Relaxed structures: amorphous Ba0.7La0.3O1.15 on 4H-SiC

The learned potential PET-MAD made the insulator by melting and quenching. DFT then relaxed each cell, the stacks only partly.

A periodic stack with two interfaces, and hydrogen caps where the channel is cut (Ba28C120H24La12O58Si120), relaxed in r2SCAN:
362
Lattice="9.2284 5.328 0 -9.2284 5.328 0 0 0 52.0174" pbc="T T T"
Si 4.614 2.684 0.015
Si -1.617 7.996 0.029
C -1.548 4.409 0.502
C 1.551 4.468 0.512
C 0.027 1.758 0.592
C 3.075 1.775 0.581
C -4.623 4.446 0.594
Si 6.142 5.337 0.573
C -3.106 7.089 0.648
C -0.034 7.108 0.572
C 3.078 7.134 0.619
C 1.533 9.765 0.605
C -3.078 1.794 0.658
C 4.598 4.443 0.699
C 7.683 4.436 0.704
Si -1.534 4.434 2.447
Si 1.535 4.449 2.448
Si 0.015 1.778 2.481
Si -7.684 4.444 2.491
Si -4.622 4.444 2.481
Si -6.153 7.095 2.48
Si -3.083 7.089 2.512
Si -0.006 7.095 2.479
Si 3.07 7.114 2.496
Si -3.076 1.798 2.569
Si 4.597 4.431 2.586
Si -1.526 9.759 2.588
C -1.538 0.888 3.142
C 1.538 0.888 3.142
C -6.152 3.552 3.142
C -3.076 3.552 3.142
C 0 3.552 3.142
C 3.076 3.552 3.142
C 6.152 3.552 3.142
C -4.614 6.216 3.142
C -1.538 6.216 3.142
C 1.538 6.216 3.142
C 4.614 6.216 3.142
C 0 8.88 3.142
Si -1.538 0.888 5.036
Si 1.538 0.888 5.036
Si -6.152 3.552 5.036
Si -3.076 3.552 5.036
Si 0 3.552 5.036
Si 3.076 3.552 5.036
Si 6.152 3.552 5.036
Si -4.614 6.216 5.036
Si -1.538 6.216 5.036
Si 1.538 6.216 5.036
Si 4.614 6.216 5.036
Si 0 8.88 5.036
C -3.076 1.776 5.666
C 0 1.776 5.666
C 3.076 1.776 5.666
C -7.69 4.44 5.666
C -4.614 4.44 5.666
C -1.538 4.44 5.666
C 1.538 4.44 5.666
C 4.614 4.44 5.666
C 7.69 4.44 5.666
C -3.076 7.104 5.666
C 0 7.104 5.666
C 3.076 7.104 5.666
Si -3.076 1.776 7.554
Si 0 1.776 7.554
Si 3.076 1.776 7.554
Si -7.69 4.44 7.554
Si -4.614 4.44 7.554
Si -1.538 4.44 7.554
Si 1.538 4.44 7.554
Si 4.614 4.44 7.554
Si 7.69 4.44 7.554
Si -3.076 7.104 7.554
Si 0 7.104 7.554
Si 3.076 7.104 7.554
C 0 0 8.178
C -4.614 2.664 8.178
C -1.538 2.664 8.178
C 1.538 2.664 8.178
C 4.614 2.664 8.178
C -6.152 5.328 8.178
C -3.076 5.328 8.178
C 0 5.328 8.178
C 3.076 5.328 8.178
C 6.152 5.328 8.178
C -1.538 7.992 8.178
C 1.538 7.992 8.178
Si 0 0 10.071
Si -4.614 2.664 10.071
Si -1.538 2.664 10.071
Si 1.538 2.664 10.071
Si 4.614 2.664 10.071
Si -6.152 5.328 10.071
Si -3.076 5.328 10.071
Si 0 5.328 10.071
Si 3.076 5.328 10.071
Si 6.152 5.328 10.071
Si -1.538 7.992 10.071
Si 1.538 7.992 10.071
C -3.076 1.776 10.702
C 0 1.776 10.702
C 3.076 1.776 10.702
C -7.69 4.44 10.702
C -4.614 4.44 10.702
C -1.538 4.44 10.702
C 1.538 4.44 10.702
C 4.614 4.44 10.702
C 7.69 4.44 10.702
C -3.076 7.104 10.702
C 0 7.104 10.702
C 3.076 7.104 10.702
H -3.076 1.776 11.772
H 0 1.776 11.772
H 3.076 1.776 11.772
H -7.69 4.44 11.772
H -4.614 4.44 11.772
H -1.538 4.44 11.772
H 1.538 4.44 11.772
H 4.614 4.44 11.772
H 7.69 4.44 11.772
H -3.076 7.104 11.772
H 0 7.104 11.772
H 3.076 7.104 11.772
H -3.076 1.776 15.632
H 0 1.776 15.632
H 3.076 1.776 15.632
H -7.69 4.44 15.632
H -4.614 4.44 15.632
H -1.538 4.44 15.632
H 1.538 4.44 15.632
H 4.614 4.44 15.632
H 7.69 4.44 15.632
H -3.076 7.104 15.632
H 0 7.104 15.632
H 3.076 7.104 15.632
C -3.076 1.776 16.702
C 0 1.776 16.702
C 3.076 1.776 16.702
C -7.69 4.44 16.702
C -4.614 4.44 16.702
C -1.538 4.44 16.702
C 1.538 4.44 16.702
C 4.614 4.44 16.702
C 7.69 4.44 16.702
C -3.076 7.104 16.702
C 0 7.104 16.702
C 3.076 7.104 16.702
Si 0 0 17.333
Si -4.614 2.664 17.333
Si -1.538 2.664 17.333
Si 1.538 2.664 17.333
Si 4.614 2.664 17.333
Si -6.152 5.328 17.333
Si -3.076 5.328 17.333
Si 0 5.328 17.333
Si 3.076 5.328 17.333
Si 6.152 5.328 17.333
Si -1.538 7.992 17.333
Si 1.538 7.992 17.333
C 0 0 19.227
C -4.614 2.664 19.227
C -1.538 2.664 19.227
C 1.538 2.664 19.227
C 4.614 2.664 19.227
C -6.152 5.328 19.227
C -3.076 5.328 19.227
C 0 5.328 19.227
C 3.076 5.328 19.227
C 6.152 5.328 19.227
C -1.538 7.992 19.227
C 1.538 7.992 19.227
Si -3.076 1.776 19.85
Si 0 1.776 19.85
Si 3.076 1.776 19.85
Si -7.69 4.44 19.85
Si -4.614 4.44 19.85
Si -1.538 4.44 19.85
Si 1.538 4.44 19.85
Si 4.614 4.44 19.85
Si 7.69 4.44 19.85
Si -3.076 7.104 19.85
Si 0 7.104 19.85
Si 3.076 7.104 19.85
C -3.076 1.776 21.738
C 0 1.776 21.738
C 3.076 1.776 21.738
C -7.69 4.44 21.738
C -4.614 4.44 21.738
C -1.538 4.44 21.738
C 1.538 4.44 21.738
C 4.614 4.44 21.738
C 7.69 4.44 21.738
C -3.076 7.104 21.738
C 0 7.104 21.738
C 3.076 7.104 21.738
Si -1.538 0.888 22.369
Si 1.538 0.888 22.369
Si -6.152 3.552 22.369
Si -3.076 3.552 22.369
Si 0 3.552 22.369
Si 3.076 3.552 22.369
Si 6.152 3.552 22.369
Si -4.614 6.216 22.369
Si -1.538 6.216 22.369
Si 1.538 6.216 22.369
Si 4.614 6.216 22.369
Si 0 8.88 22.369
C -1.538 0.888 24.262
C 1.538 0.888 24.262
C -6.152 3.552 24.262
C -3.076 3.552 24.262
C 0 3.552 24.262
C 3.076 3.552 24.262
C 6.152 3.552 24.262
C -4.614 6.216 24.262
C -1.538 6.216 24.262
C 1.538 6.216 24.262
C 4.614 6.216 24.262
C 0 8.88 24.262
Si -3.076 7.122 24.85
Si -0.001 7.098 24.842
Si -4.625 4.436 24.863
Si -1.522 4.429 24.858
Si 1.546 4.426 24.928
Si 4.609 4.431 24.942
Si 7.686 4.442 24.926
Si -7.692 4.458 24.877
Si 3.092 7.09 24.858
Si 6.154 7.1 24.93
Si -0.007 1.77 24.957
Si 3.075 1.783 24.952
C -3.048 7.115 26.741
C 0.018 7.089 26.733
C -3.084 1.782 26.814
C -4.627 4.44 26.786
C -1.514 4.447 26.768
C 1.551 4.413 26.808
C 4.62 4.425 26.839
C -7.677 4.453 26.811
C 3.106 7.093 26.764
C -1.546 9.746 26.81
C -0.012 1.765 26.87
Si -3.076 5.333 26.937
C -6.14 7.104 26.854
Si 1.559 7.981 26.963
Si 0.057 5.324 27.433
Si -1.498 7.97 27.44
Si -4.606 2.672 27.483
Si -1.566 2.673 27.501
Si 3.073 5.308 27.476
Si 6.153 5.331 27.484
Si -6.135 5.355 27.536
Si -4.576 7.969 27.514
Si -0.035 10.625 27.51
Si 1.54 2.646 27.563
O -0.005 5.397 29.026
O -1.398 7.735 29.022
O -4.763 2.765 29.076
O -1.673 2.922 29.089
O -6.15 5.251 29.133
O 6.18 5.399 29.099
O 3.031 5.484 29.068
O -4.291 7.804 29.088
O -0.007 10.436 29.108
O 1.537 2.638 29.177
Ba -2.286 5.299 29.989
Ba 1.621 8.666 30.214
La 4.612 6.373 30.71
Ba -2.425 9.032 30.803
Ba -0.502 1.53 30.858
Ba 1.437 4.589 30.924
Ba -5.755 7.13 31.026
O 4.387 4.209 31.75
O 2.558 6.841 31.973
O -1.057 5.232 32.169
O 6.426 6.669 32.275
O 0.163 9.287 32.36
O 1.328 2.373 32.773
O -4.84 5.567 33.083
Ba -3.087 3.796 33.241
La 0.025 7.03 33.325
Ba 3.604 5.231 33.908
Ba -7.264 5.494 33.862
Ba 7.332 4.958 34.237
O -1.68 7.769 34.571
O 1.339 5.963 34.9
Ba 0.191 3.513 35.021
Ba -3.57 6.414 35.549
O -0.15 0.822 35.684
O -2.407 3.94 35.695
O 5.323 5.267 35.925
O -6.208 5.158 36.525
Ba 2.228 7.949 36.547
Ba -2.955 1.886 37.178
O 1.467 3.064 37.383
La 1.085 0.723 37.54
Ba 3.724 4.251 37.907
O -3.75 7.504 38.124
O 3.868 7.098 38.191
O 0.898 8.801 38.509
Ba -1.65 9.002 38.608
Ba -4.901 5.387 38.872
O -0.756 1.259 39.001
Ba -0.029 3.849 39.215
Ba 2.61 7.515 40.188
O 2.188 4.809 40.296
O -6.876 5.995 40.505
O -4.616 3.861 41.089
O -1.63 9.555 41.087
La 0.132 0.553 41.184
O -0.055 2.831 41.614
La 2.163 3.516 42.143
Ba -2.832 2.62 42.53
La -5.699 5.332 42.516
La -2.914 8.885 42.8
O -5.04 7.616 42.968
O -7.845 5.739 43.369
O 5.665 5.488 43.709
O 1.893 4.645 44.125
O -2.652 4.349 44.24
O -5.824 3.471 44.286
O -1.412 8.092 44.452
Ba -0.479 5.23 45.133
Ba 3.743 6.307 45.166
Ba 0.95 9.219 45.221
Ba 2.241 2.437 45.548
La -4.33 4.533 45.773
La -2.862 8.41 46.249
O 0.34 3.41 46.949
O -4.241 2.817 47.167
O 4.191 3.329 47.158
O -2.848 6.282 47.169
O -6.196 5.372 47.262
O 1.537 7.389 47.378
O -1.388 9.359 47.619
Ba 0.672 1.014 48.658
Ba -1.967 3.899 48.656
Ba 2.038 4.608 48.66
La 3.229 8.525 48.766
La -4.708 6.661 48.871
La -0.303 7.595 48.937
Ba 6.189 5.121 49.554
O -0.073 5.423 50.212
O -1.559 2.235 50.345
O 1.585 2.644 50.279
O -6.181 5.285 50.284
O -3.207 5.456 50.3
O -4.443 2.666 50.362
O 4.64 2.93 50.426
O 3.487 5.504 50.387
O 1.524 7.97 50.354
O -0.22 10.387 50.413
O -1.833 8.18 50.451
Si -1.509 2.578 51.932
Si 1.556 2.666 51.909
Si -6.165 5.318 51.936
Si -3.11 5.337 51.928
Si -0.021 5.337 51.862
Si -4.61 2.681 51.972
Si 3.132 5.394 51.956
Si 1.527 7.994 51.995
Si -0.014 10.622 51.995

A periodic stack with two interfaces, and hydrogen caps where the channel is cut (Ba28C120H24La12O58Si120), relaxed in r2SCAN:
362
Lattice="9.2284 5.328 0 -9.2284 5.328 0 0 0 50.633" pbc="T T T"
Si -0.027 5.357 0.017
Si -1.546 2.63 0.427
C 3.032 1.767 0.541
C 4.611 4.413 0.526
Si -3.11 5.334 0.514
C 3.145 7.139 0.515
C 0.008 1.763 0.608
C 1.536 4.472 0.576
C -3.089 7.115 0.615
C -0.006 7.112 0.626
C -1.522 9.747 0.572
C 1.546 9.759 0.601
C -4.627 4.435 0.702
C -1.552 4.426 0.716
C 6.162 7.056 0.69
Si 4.607 4.43 2.442
Si 3.091 7.109 2.443
Si 0.009 1.762 2.534
Si 3.062 1.782 2.45
Si 1.553 4.452 2.469
Si -3.082 7.123 2.541
Si 0.009 7.115 2.49
Si -1.528 9.756 2.464
Si 1.534 9.765 2.474
Si -4.636 4.434 2.576
Si -1.53 4.439 2.624
Si 6.144 7.081 2.564
C -1.538 0.888 3.142
C 1.538 0.888 3.142
C -6.152 3.552 3.142
C -3.076 3.552 3.142
C 0 3.552 3.142
C 3.076 3.552 3.142
C 6.152 3.552 3.142
C -4.614 6.216 3.142
C -1.538 6.216 3.142
C 1.538 6.216 3.142
C 4.614 6.216 3.142
C 0 8.88 3.142
Si -1.538 0.888 5.036
Si 1.538 0.888 5.036
Si -6.152 3.552 5.036
Si -3.076 3.552 5.036
Si 0 3.552 5.036
Si 3.076 3.552 5.036
Si 6.152 3.552 5.036
Si -4.614 6.216 5.036
Si -1.538 6.216 5.036
Si 1.538 6.216 5.036
Si 4.614 6.216 5.036
Si 0 8.88 5.036
C -3.076 1.776 5.666
C 0 1.776 5.666
C 3.076 1.776 5.666
C -7.69 4.44 5.666
C -4.614 4.44 5.666
C -1.538 4.44 5.666
C 1.538 4.44 5.666
C 4.614 4.44 5.666
C 7.69 4.44 5.666
C -3.076 7.104 5.666
C 0 7.104 5.666
C 3.076 7.104 5.666
Si -3.076 1.776 7.554
Si 0 1.776 7.554
Si 3.076 1.776 7.554
Si -7.69 4.44 7.554
Si -4.614 4.44 7.554
Si -1.538 4.44 7.554
Si 1.538 4.44 7.554
Si 4.614 4.44 7.554
Si 7.69 4.44 7.554
Si -3.076 7.104 7.554
Si 0 7.104 7.554
Si 3.076 7.104 7.554
C 0 0 8.178
C -4.614 2.664 8.178
C -1.538 2.664 8.178
C 1.538 2.664 8.178
C 4.614 2.664 8.178
C -6.152 5.328 8.178
C -3.076 5.328 8.178
C 0 5.328 8.178
C 3.076 5.328 8.178
C 6.152 5.328 8.178
C -1.538 7.992 8.178
C 1.538 7.992 8.178
Si 0 0 10.071
Si -4.614 2.664 10.071
Si -1.538 2.664 10.071
Si 1.538 2.664 10.071
Si 4.614 2.664 10.071
Si -6.152 5.328 10.071
Si -3.076 5.328 10.071
Si 0 5.328 10.071
Si 3.076 5.328 10.071
Si 6.152 5.328 10.071
Si -1.538 7.992 10.071
Si 1.538 7.992 10.071
C -3.076 1.776 10.702
C 0 1.776 10.702
C 3.076 1.776 10.702
C -7.69 4.44 10.702
C -4.614 4.44 10.702
C -1.538 4.44 10.702
C 1.538 4.44 10.702
C 4.614 4.44 10.702
C 7.69 4.44 10.702
C -3.076 7.104 10.702
C 0 7.104 10.702
C 3.076 7.104 10.702
H -3.076 1.776 11.772
H 0 1.776 11.772
H 3.076 1.776 11.772
H -7.69 4.44 11.772
H -4.614 4.44 11.772
H -1.538 4.44 11.772
H 1.538 4.44 11.772
H 4.614 4.44 11.772
H 7.69 4.44 11.772
H -3.076 7.104 11.772
H 0 7.104 11.772
H 3.076 7.104 11.772
H -3.076 1.776 15.632
H 0 1.776 15.632
H 3.076 1.776 15.632
H -7.69 4.44 15.632
H -4.614 4.44 15.632
H -1.538 4.44 15.632
H 1.538 4.44 15.632
H 4.614 4.44 15.632
H 7.69 4.44 15.632
H -3.076 7.104 15.632
H 0 7.104 15.632
H 3.076 7.104 15.632
C -3.076 1.776 16.702
C 0 1.776 16.702
C 3.076 1.776 16.702
C -7.69 4.44 16.702
C -4.614 4.44 16.702
C -1.538 4.44 16.702
C 1.538 4.44 16.702
C 4.614 4.44 16.702
C 7.69 4.44 16.702
C -3.076 7.104 16.702
C 0 7.104 16.702
C 3.076 7.104 16.702
Si 0 0 17.333
Si -4.614 2.664 17.333
Si -1.538 2.664 17.333
Si 1.538 2.664 17.333
Si 4.614 2.664 17.333
Si -6.152 5.328 17.333
Si -3.076 5.328 17.333
Si 0 5.328 17.333
Si 3.076 5.328 17.333
Si 6.152 5.328 17.333
Si -1.538 7.992 17.333
Si 1.538 7.992 17.333
C 0 0 19.227
C -4.614 2.664 19.227
C -1.538 2.664 19.227
C 1.538 2.664 19.227
C 4.614 2.664 19.227
C -6.152 5.328 19.227
C -3.076 5.328 19.227
C 0 5.328 19.227
C 3.076 5.328 19.227
C 6.152 5.328 19.227
C -1.538 7.992 19.227
C 1.538 7.992 19.227
Si -3.076 1.776 19.85
Si 0 1.776 19.85
Si 3.076 1.776 19.85
Si -7.69 4.44 19.85
Si -4.614 4.44 19.85
Si -1.538 4.44 19.85
Si 1.538 4.44 19.85
Si 4.614 4.44 19.85
Si 7.69 4.44 19.85
Si -3.076 7.104 19.85
Si 0 7.104 19.85
Si 3.076 7.104 19.85
C -3.076 1.776 21.738
C 0 1.776 21.738
C 3.076 1.776 21.738
C -7.69 4.44 21.738
C -4.614 4.44 21.738
C -1.538 4.44 21.738
C 1.538 4.44 21.738
C 4.614 4.44 21.738
C 7.69 4.44 21.738
C -3.076 7.104 21.738
C 0 7.104 21.738
C 3.076 7.104 21.738
Si -1.538 0.888 22.369
Si 1.538 0.888 22.369
Si -6.152 3.552 22.369
Si -3.076 3.552 22.369
Si 0 3.552 22.369
Si 3.076 3.552 22.369
Si 6.152 3.552 22.369
Si -4.614 6.216 22.369
Si -1.538 6.216 22.369
Si 1.538 6.216 22.369
Si 4.614 6.216 22.369
Si 0 8.88 22.369
C -1.538 0.888 24.262
C 1.538 0.888 24.262
C -6.152 3.552 24.262
C -3.076 3.552 24.262
C 0 3.552 24.262
C 3.076 3.552 24.262
C 6.152 3.552 24.262
C -4.614 6.216 24.262
C -1.538 6.216 24.262
C 1.538 6.216 24.262
C 4.614 6.216 24.262
C 0 8.88 24.262
Si 1.542 4.435 24.774
Si -0.002 1.762 24.929
Si -4.61 4.446 24.938
Si -1.554 4.434 24.86
Si 4.628 4.437 24.867
Si -6.168 7.088 24.926
Si -3.083 7.107 24.924
Si -0.011 7.125 24.852
Si 3.084 7.119 24.854
Si 6.164 7.095 24.936
Si 7.687 4.447 24.956
Si 1.535 9.762 24.952
C 1.54 4.476 26.661
C -0.01 1.785 26.813
C 3.012 1.772 26.81
C -4.599 4.444 26.825
C -1.55 4.441 26.776
C 4.618 4.427 26.79
C -3.09 7.128 26.802
C -0.023 7.13 26.762
C 3.09 7.122 26.759
C 6.162 7.088 26.822
C 7.683 4.45 26.864
Si -0.019 5.354 26.934
C 1.525 9.725 26.861
Si 3.095 5.345 26.991
Si 1.479 2.737 27.421
Si -4.672 7.956 27.42
Si 0.004 0.014 27.537
Si -4.577 2.66 27.473
Si -1.543 2.659 27.487
Si -6.16 5.297 27.512
Si -3.083 5.375 27.489
Si 1.541 7.923 27.481
Si -1.561 8.003 27.514
Si 6.144 5.327 27.559
O 1.33 3.273 28.945
O 4.441 2.658 29.009
O -1.552 2.839 29.077
O -6.136 5.257 29.111
O -2.904 5.431 29.083
O 1.519 7.521 29.053
O 4.575 7.839 29.058
O -1.422 7.921 29.13
O 0.032 0.079 29.159
O 6.001 5.221 29.174
Ba -0.568 5.071 30.152
Ba 2.395 1.869 30.566
Ba 3.516 6.207 30.679
La -3.366 8.441 30.732
La 0.461 8.908 30.721
Ba -4.349 4.268 30.817
Ba -1.733 1.291 30.993
O 3.893 3.924 31.67
O 2.373 9.281 31.982
O -1.581 9.377 32.016
O 0.334 6.876 32.191
O -1.663 4.335 32.419
O -3.922 6.572 32.402
O 5.297 7.008 32.558
O 1.008 1.389 32.808
La -1.782 6.439 33.357
La -6.124 5.934 33.553
La 2.007 7.76 33.827
Ba 0.885 3.602 34.149
Ba 4.581 4.582 34.064
La -3.221 3.201 34.244
Ba 8.359 5.165 34.44
O -5.337 3.998 34.527
O 2.482 5.775 34.695
O 3.092 2.104 35.245
O -2.227 5.377 35.322
O 0.864 8.978 35.47
O -0.415 2.235 35.757
O 6.489 3.818 35.779
O -3.527 2.277 36.274
Ba -4.014 6.884 36.611
Ba 3.281 8.303 37.006
Ba 1.341 1.013 37.265
Ba -1.602 3.546 37.463
Ba -0.618 7.91 37.622
Ba 5.707 5.547 37.767
O -5.472 5.241 37.899
O -1.795 1.628 39.165
O 3.701 6.832 39.162
O -2.483 8.778 39.196
O 0.925 9.29 39.185
O -0.072 6.027 39.507
O 1.932 1.978 39.594
La -6.21 5.285 40.079
La 1.856 7.067 40.447
Ba 4.327 3.5 40.535
La 8.087 4.977 40.507
Ba 0.409 3.315 41.011
O -4.476 6.404 41.038
Ba -3.505 2.357 41.114
Ba -1.868 6.68 41.307
O 5.795 5.194 41.538
O 2.995 8.922 41.849
O 2.138 5.406 42.114
O -1.168 1.273 42.353
O -0.873 8.933 42.415
O -2.37 4.418 42.6
O 1.519 2.417 43.217
Ba -4.499 5.602 43.47
Ba -8.331 5.3 43.642
La 6.583 4.843 43.663
O -4.149 8.237 43.716
La 3.048 3.955 43.916
Ba 2.758 7.447 44.045
Ba -0.966 3.138 44.182
O 4.64 5.807 44.805
O -6.244 4.543 45.413
O 8.263 5.592 45.573
O 2.509 3.564 46.149
O 1.316 6.86 46.094
O -1.23 4.168 46.575
Ba -0.193 8.761 47.148
Ba 4.812 4.348 47.212
Ba -6.876 6.537 47.218
La 1.023 4.942 47.304
Ba 3.38 8.11 47.403
Ba -1.444 1.733 47.662
Ba -2.763 5.497 48.01
O 0.092 0.06 48.921
O 1.234 2.784 48.923
O 3.048 5.387 48.853
O -4.645 7.741 48.877
O -1.71 7.849 48.932
O -5.919 5.063 48.985
O 6.229 5.478 48.965
O 1.439 7.952 48.958
O -3.899 2.99 49.061
O -0.44 5.277 49.107
Si 1.493 2.713 50.511
Si 3.09 5.355 50.478
Si -4.664 7.944 50.477
Si -1.534 7.974 50.528
Si 0.026 10.62 50.529
Si -4.464 2.718 50.57
Si -6.149 5.291 50.559
Si 6.175 5.294 50.554
Si 1.537 7.989 50.554
